Relaxed crystal structures

(ClO2)IrF6 (Pmmn), relaxed in r2SCAN+rVV10:
{"group": "Pmmn", "origin": 2, "cell": {"a": 7.015, "b": 7.196, "c": 5.703}, "sites": [["Ir", "2a", 0.25, 0.25, -0.0238], ["Cl", "2b", 0.25, 0.75, 0.6489], ["O", "4f", 0.5767, 0.25, 0.4804], ["F", "4e", 0.25, 0.0641, 0.207], ["F", "4e", 0.25, 0.0693, 0.7299], ["F", "4f", 0.5138, 0.25, -0.0265]]}

IrOF4 (I4/m), relaxed in r2SCAN+rVV10:
{"group": "I4/m", "cell": {"a": 6.36, "c": 3.658}, "sites": [["Ir", "2a", 0, 0, 0], ["O", "2b", 0, 0, 0.5], ["F", "8h", 0.2794, 0.0882, 0]]}

Ba3Ir2O9 (R-3m), relaxed in r2SCAN+rVV10:
{"group": "R-3m", "cell": {"a": 5.695, "c": 20.569}, "sites": [["Ba", "3a", 0, 0, 0], ["Ba", "6c", 0, 0, 0.214], ["Ir", "6c", 0, 0, 0.3917], ["O", "9e", 0.5, 0, 0], ["O", "18h", 0.1741, -0.1741, 0.1058]]}

IrO2F2 (P21/c), relaxed in r2SCAN+rVV10:
{"group": "P2_1/c", "cell": {"a": 5.257, "b": 4.76, "c": 5.116, "beta": 116.07}, "sites": [["Ir", "2a", 0, 0, 0], ["O", "4e", -0.1091, 0.3231, 0.1395], ["F", "4e", 0.364, 0.1523, 0.1309]]}

Ba2IrO5 (P4/mmm), relaxed in r2SCAN+rVV10:
{"group": "P4/mmm", "cell": {"a": 5.928, "c": 3.8}, "sites": [["Ir", "1a", 0, 0, 0], ["O", "1b", 0, 0, 0.5], ["O", "4j", 0.2294, 0.2294, 0], ["Ba", "2e", 0, 0.5, 0.5]]}

Sr3Ir2O9 (R-3m), relaxed in r2SCAN+rVV10:
{"group": "R-3m", "cell": {"a": 5.514, "c": 19.869}, "sites": [["Sr", "3a", 0, 0, 0], ["Sr", "6c", 0, 0, 0.2133], ["Ir", "6c", 0, 0, 0.3944], ["O", "9e", 0.5, 0, 0], ["O", "18h", 0.1673, -0.1673, 0.1087]]}

Li4IrO5 (I4/m), relaxed in r2SCAN:
{"group": "I4/m", "cell": {"a": 6.619, "c": 3.937}, "sites": [["Ir", "2a", 0, 0, 0], ["O", "2b", 0, 0, 0.5], ["O", "8h", 0.2758, 0.0884, 0], ["Li", "8h", 0.1874, 0.3939, 0]]}

IrOF4 (C2221), relaxed in r2SCAN+rVV10:
{"group": "C222_1", "cell": {"a": 4.844, "b": 13.626, "c": 4.595}, "sites": [["Ir", "4b", 0, 0.0952, 0.25], ["O", "4a", -0.137, 0, 0], ["F", "8c", 0.157, 0.1926, 0.4769], ["F", "8c", 0.3184, 0.099, 0.0224]]}

Sr3Ir2O9 (Cm), relaxed in r2SCAN+rVV10:
{"group": "Cm", "cell": {"a": 9.543, "b": 5.506, "c": 7.364, "beta": 115}, "sites": [["Sr", "2a", 0, 0, 0], ["Sr", "2a", 0.2073, 0, 0.6297], ["Sr", "2a", 0.4194, 0, 0.263], ["Ir", "2a", 0.6005, 0, 0.8133], ["Ir", "2a", 0.8157, 0, 0.4553], ["O", "2a", 0.5031, 0, 0.9817], ["O", "2a", 0.667, 0, 0.5889], ["O", "2a", 0.9475, 0, 0.3272], ["O", "4b", 0.196, 0.2487, 0.3023], ["O", "4b", 0.2407, 0.2553, 0.9422], ["O", "4b", 0.4453, 0.2565, 0.6568]]}
